Relaxed structures from a DFT study of Sc in place of Al paired with O in place of N at the 180° domain wall on (21-30) in wurtzite AlN

They can include metastable forms and reference structures, such as a clean host or a free molecule. Learned potentials proposed many of the starting structures, and made any amorphous part.

The defect with the wall at one place (Al107N107OSc, charge +1), relaxed in r2SCAN+rVV10:
216
Lattice="9.9454 0 0 0 8.2116 0 -0.0002 2.931 27.5021" pbc="T T T"
N 2.649 0.242 0.376
N 7.621 0.241 0.375
Al 4.563 0.253 0.38
Al 9.535 0.253 0.379
N 0.162 1.983 0.713
Al 2.077 1.971 0.715
N 5.135 1.983 0.715
Al 7.049 1.971 0.715
N 2.646 5.528 1.397
Al 4.565 5.53 1.402
N 7.618 5.528 1.397
Al 9.537 5.53 1.4
N 0.176 7.278 1.708
Al 2.062 7.272 1.698
N 5.149 7.279 1.71
Al 7.034 7.273 1.698
N 2.659 2.59 2.388
Al 4.549 2.588 2.38
N 7.632 2.59 2.389
Al 9.522 2.588 2.377
N 0.174 4.341 2.722
Al 2.065 4.346 2.714
N 5.146 4.341 2.727
Al 7.037 4.346 2.716
N 2.655 7.867 3.399
Al 4.551 7.868 3.399
N 7.627 7.867 3.4
Al 9.524 7.868 3.396
N 0.169 1.413 3.736
Al 2.066 1.411 3.733
N 5.142 1.414 3.741
Al 7.038 1.412 3.735
N 2.656 4.931 4.415
Al 4.551 4.931 4.412
N 7.628 4.931 4.418
Al 9.524 4.931 4.405
N 0.168 6.689 4.749
Al 2.067 6.69 4.742
Al 7.039 6.691 4.744
N 5.141 6.69 4.754
N 2.655 1.998 5.432
Al 4.552 1.998 5.424
N 7.627 1.999 5.434
Al 9.525 1.998 5.418
N 0.169 3.756 5.758
Al 2.066 3.757 5.756
N 5.141 3.757 5.771
Al 7.037 3.758 5.759
N 2.654 7.277 6.445
Al 4.55 7.277 6.437
N 7.626 7.277 6.449
Al 9.524 7.276 6.432
N 0.167 0.822 6.777
Al 2.064 0.823 6.772
N 5.14 0.825 6.789
Al 7.036 0.824 6.775
Al 9.521 4.345 7.431
N 2.656 4.344 7.458
Al 4.55 4.345 7.451
N 7.624 4.345 7.465
N 0.166 6.098 7.791
Al 2.064 6.101 7.785
N 5.139 6.104 7.802
Al 7.034 6.104 7.788
N 2.65 1.411 8.479
Al 4.547 1.41 8.469
N 7.625 1.411 8.483
Al 9.524 1.408 8.456
N 0.162 3.173 8.783
Al 2.06 3.171 8.793
N 5.141 3.17 8.82
Al 7.034 3.169 8.798
N 2.65 6.686 9.491
Al 4.545 6.69 9.481
N 7.623 6.686 9.499
Al 9.521 6.679 9.469
N 0.161 8.429 9.809
Al 2.06 8.443 9.815
N 5.139 8.45 9.837
Al 7.032 8.444 9.815
N 2.653 3.764 10.497
Al 4.538 3.766 10.491
N 7.619 3.751 10.529
Al 9.526 3.762 10.453
N 0.157 5.515 10.849
Al 2.059 5.519 10.837
Al 7.027 5.517 10.836
N 5.136 5.516 10.85
N 2.653 9.024 11.523
Al 4.539 9.019 11.521
N 7.616 9.043 11.54
Al 9.525 9.016 11.481
N 0.196 2.544 11.726
Al 2.076 2.571 11.815
Al 6.968 2.559 11.791
N 5.106 2.587 11.877
N 2.65 6.109 12.535
Al 4.535 6.107 12.527
Al 9.527 6.142 12.528
N 7.619 6.077 12.55
N 0.153 7.894 12.88
Al 2.054 7.866 12.878
N 5.137 7.856 12.887
Al 7.026 7.851 12.875
N 2.573 3.171 13.562
Al 4.485 3.165 13.566
O 7.479 3.162 13.56
Sc 9.599 3.17 13.564
N 5.111 4.915 13.898
Al 2.077 4.973 13.917
Al 6.969 4.983 13.916
N 0.203 5.071 13.929
N 2.654 8.432 14.582
Al 4.533 8.436 14.588
Al 9.522 8.416 14.612
N 7.627 8.45 14.565
Al 6.982 1.934 14.927
Al 2.089 1.961 14.934
N 5.098 1.992 14.889
N 0.177 1.903 15.01
N 2.652 5.537 15.592
Al 4.554 5.55 15.593
N 7.617 5.506 15.563
Al 9.541 5.56 15.616
Al 2.066 7.264 15.935
N 5.146 7.275 15.913
Al 7.053 7.255 15.924
N 0.148 7.274 15.957
N 7.14 2.579 16.65
Al 0.289 2.587 16.744
N 2.202 2.591 16.691
Al 5.21 2.603 16.694
Al 2.755 4.325 17.035
N 4.671 4.338 17.013
Al 7.719 4.305 17.027
N 9.633 4.321 17.016
Al 0.263 7.882 17.734
N 2.183 7.876 17.7
Al 5.237 7.872 17.71
N 7.161 7.866 17.685
Al 2.772 9.615 18.028
N 4.657 9.621 18.011
Al 7.737 9.614 18.012
N 9.62 9.625 18.042
Al 0.276 4.936 18.701
N 2.166 4.939 18.691
Al 5.251 4.936 18.696
N 7.142 4.932 18.682
Al 2.762 6.694 19.035
N 4.654 6.688 19.024
Al 7.736 6.689 19.032
N 9.625 6.685 19.035
Al 0.276 10.215 19.736
N 2.172 10.213 19.708
Al 5.248 10.214 19.718
N 7.143 10.212 19.694
N 4.657 3.76 20.037
N 9.629 3.761 20.044
Al 2.76 3.76 20.054
Al 7.733 3.757 20.051
Al 0.274 7.276 20.737
N 2.17 7.278 20.72
Al 5.246 7.277 20.73
N 7.142 7.276 20.714
Al 2.758 9.036 21.068
N 4.657 9.036 21.055
Al 7.729 9.036 21.062
N 9.627 9.034 21.064
Al 0.272 4.346 21.745
N 2.169 4.346 21.734
Al 5.244 4.345 21.741
N 7.141 4.345 21.73
Al 2.758 6.104 22.08
N 4.655 6.103 22.07
Al 7.73 6.104 22.078
N 9.626 6.103 22.075
N 7.141 9.624 22.747
Al 0.27 9.623 22.764
N 2.168 9.624 22.752
Al 5.243 9.623 22.758
Al 2.759 3.172 23.09
N 4.654 3.171 23.084
Al 7.731 3.171 23.088
N 9.627 3.171 23.086
Al 0.271 6.69 23.771
N 2.168 6.688 23.765
Al 5.244 6.69 23.768
N 7.14 6.688 23.763
Al 2.759 8.445 24.105
N 4.655 8.447 24.102
Al 7.731 8.445 24.102
N 9.627 8.447 24.106
Al 0.273 3.756 24.787
N 2.164 3.761 24.776
Al 5.246 3.756 24.785
N 7.136 3.761 24.774
Al 2.761 5.514 25.123
N 4.651 5.512 25.114
Al 7.733 5.514 25.122
N 9.623 5.511 25.116
Al 0.276 9.041 25.805
N 2.162 9.036 25.793
Al 5.248 9.041 25.803
N 7.134 9.035 25.792
Al 2.745 10.784 26.1
N 4.665 10.786 26.105
Al 7.717 10.784 26.099
N 9.637 10.786 26.105
Al 0.261 6.131 26.786
N 2.176 6.119 26.789
Al 5.234 6.131 26.786
N 7.148 6.119 26.788
Al 2.748 7.85 27.122
Al 7.719 7.85 27.121
N 4.662 7.861 27.127
N 9.633 7.86 27.126

The defect with the wall at one place (Al107N107OSc, charge +1), relaxed in r2SCAN+rVV10:
216
Lattice="9.9454 0 0 0 8.2116 0 -0.0002 2.931 27.5021" pbc="T T T"
N 2.649 0.242 0.375
N 7.621 0.242 0.376
Al 4.563 0.253 0.38
Al 9.535 0.253 0.379
N 0.162 1.983 0.713
Al 2.077 1.971 0.715
N 5.134 1.984 0.714
Al 7.049 1.972 0.715
N 2.646 5.528 1.396
Al 4.565 5.53 1.402
N 7.618 5.528 1.397
Al 9.537 5.531 1.4
N 0.176 7.279 1.708
Al 2.062 7.273 1.698
N 5.148 7.279 1.71
Al 7.034 7.273 1.698
N 2.659 2.591 2.387
Al 4.549 2.589 2.379
N 7.632 2.591 2.388
Al 9.522 2.589 2.377
N 0.174 4.341 2.723
Al 2.065 4.346 2.714
N 5.146 4.341 2.727
Al 7.037 4.346 2.716
N 2.655 7.867 3.399
Al 4.551 7.869 3.399
N 7.627 7.867 3.4
Al 9.523 7.869 3.396
N 0.169 1.414 3.736
Al 2.066 1.412 3.733
N 5.142 1.415 3.74
Al 7.038 1.413 3.735
N 2.656 4.932 4.415
Al 4.551 4.931 4.413
N 7.627 4.932 4.418
Al 9.524 4.932 4.406
N 0.168 6.69 4.749
Al 2.067 6.691 4.742
Al 7.039 6.692 4.745
N 5.141 6.691 4.754
N 2.655 1.999 5.431
Al 4.552 1.999 5.424
N 7.627 2 5.434
Al 9.525 1.999 5.418
N 0.169 3.757 5.758
Al 2.066 3.758 5.756
N 5.141 3.758 5.772
Al 7.037 3.759 5.76
N 2.654 7.278 6.446
Al 4.551 7.278 6.438
N 7.626 7.278 6.449
Al 9.524 7.277 6.432
N 0.167 0.824 6.777
Al 2.065 0.824 6.772
N 5.14 0.826 6.788
Al 7.037 0.825 6.775
Al 9.521 4.346 7.432
N 2.655 4.345 7.458
Al 4.551 4.346 7.452
N 7.624 4.346 7.466
N 0.166 6.099 7.791
Al 2.064 6.102 7.785
N 5.139 6.104 7.803
Al 7.034 6.105 7.789
N 2.65 1.412 8.478
Al 4.547 1.412 8.468
N 7.625 1.412 8.483
Al 9.524 1.41 8.456
N 0.162 3.175 8.784
Al 2.061 3.172 8.794
N 5.141 3.171 8.821
Al 7.034 3.17 8.8
N 2.65 6.687 9.491
Al 4.546 6.69 9.482
N 7.623 6.688 9.5
Al 9.521 6.681 9.469
N 0.162 8.431 9.808
Al 2.06 8.443 9.814
Al 7.032 8.446 9.816
N 5.139 8.451 9.836
N 2.653 3.765 10.498
Al 4.539 3.767 10.492
N 7.619 3.754 10.532
Al 9.525 3.764 10.454
Al 2.059 5.52 10.838
Al 7.027 5.52 10.838
N 0.157 5.518 10.851
N 5.136 5.518 10.852
N 2.654 9.024 11.52
Al 4.539 9.019 11.518
N 7.618 9.046 11.539
Al 9.525 9.018 11.479
N 0.196 2.546 11.728
Al 2.078 2.571 11.817
Al 6.971 2.561 11.8
N 5.107 2.586 11.878
N 2.649 6.111 12.538
Al 4.537 6.107 12.532
Al 9.528 6.141 12.533
N 7.619 6.083 12.553
N 0.154 7.897 12.879
Al 2.056 7.87 12.877
N 5.139 7.86 12.885
Al 7.028 7.86 12.877
N 2.569 3.164 13.563
Al 4.488 3.166 13.562
O 7.478 3.164 13.562
Sc 9.605 3.163 13.565
N 5.106 4.917 13.902
Al 2.078 4.97 13.912
Al 6.97 4.982 13.911
N 0.195 5.068 13.932
N 2.657 8.433 14.579
Al 4.538 8.428 14.584
Al 9.528 8.411 14.611
N 7.627 8.462 14.568
N 5.114 1.996 14.911
N 0.208 1.899 15.039
Al 6.972 1.946 14.981
Al 2.08 1.964 14.968
N 2.663 5.518 15.611
Al 4.539 5.523 15.627
N 7.628 5.493 15.578
Al 9.522 5.536 15.644
Al 2.067 7.263 15.926
N 5.141 7.265 15.906
Al 7.053 7.259 15.914
N 0.144 7.263 15.951
N 2.657 2.603 16.61
Al 4.556 2.616 16.614
N 7.624 2.596 16.575
Al 9.549 2.593 16.653
N 0.157 4.335 16.942
Al 2.076 4.331 16.946
N 5.142 4.341 16.934
Al 7.048 4.327 16.945
Al 0.263 7.883 17.725
N 2.178 7.87 17.692
Al 5.236 7.871 17.701
N 7.154 7.857 17.679
N 4.674 9.606 18.025
Al 7.714 9.587 18.049
Al 2.756 9.594 18.051
N 9.62 9.604 18.066
Al 0.263 4.942 18.737
N 2.18 4.94 18.711
Al 5.235 4.941 18.729
N 7.159 4.936 18.705
Al 2.764 6.686 19.028
N 4.651 6.69 19.02
Al 7.739 6.683 19.028
N 9.623 6.689 19.033
Al 0.277 10.213 19.729
N 2.167 10.214 19.707
Al 5.247 10.212 19.711
N 7.135 10.214 19.702
Al 2.761 3.76 20.046
N 4.652 3.754 20.039
Al 7.734 3.758 20.047
N 9.624 3.754 20.047
Al 0.274 7.281 20.736
N 2.171 7.279 20.715
Al 5.246 7.281 20.728
N 7.142 7.279 20.711
Al 2.759 9.035 21.069
N 4.655 9.038 21.055
Al 7.731 9.035 21.067
N 9.627 9.036 21.066
Al 0.273 4.344 21.748
N 2.169 4.344 21.732
Al 5.245 4.343 21.743
N 7.14 4.343 21.73
Al 2.757 6.103 22.076
N 4.655 6.102 22.066
Al 7.729 6.103 22.075
N 9.627 6.102 22.071
N 7.14 9.624 22.75
Al 0.27 9.623 22.764
N 2.168 9.624 22.752
Al 5.242 9.623 22.758
Al 2.758 3.172 23.09
N 4.654 3.171 23.085
Al 7.73 3.172 23.089
N 9.626 3.171 23.088
Al 0.271 6.69 23.769
N 2.168 6.688 23.762
Al 5.243 6.69 23.766
N 7.14 6.688 23.761
Al 2.759 8.445 24.104
N 4.655 8.446 24.102
Al 7.731 8.445 24.103
N 9.627 8.446 24.106
Al 0.273 3.757 24.788
N 2.163 3.761 24.776
Al 5.245 3.756 24.786
N 7.136 3.761 24.775
Al 2.761 5.514 25.122
N 4.651 5.512 25.113
Al 7.733 5.514 25.121
N 9.623 5.512 25.114
Al 0.276 9.041 25.805
N 2.161 9.035 25.793
Al 5.248 9.041 25.803
N 7.134 9.035 25.792
Al 2.745 10.784 26.1
N 4.665 10.786 26.105
Al 7.717 10.784 26.099
N 9.637 10.786 26.106
Al 0.261 6.131 26.786
N 2.176 6.119 26.787
Al 5.233 6.131 26.785
N 7.148 6.119 26.787
Al 2.748 7.85 27.122
Al 7.719 7.85 27.122
N 4.662 7.861 27.127
N 9.633 7.861 27.126
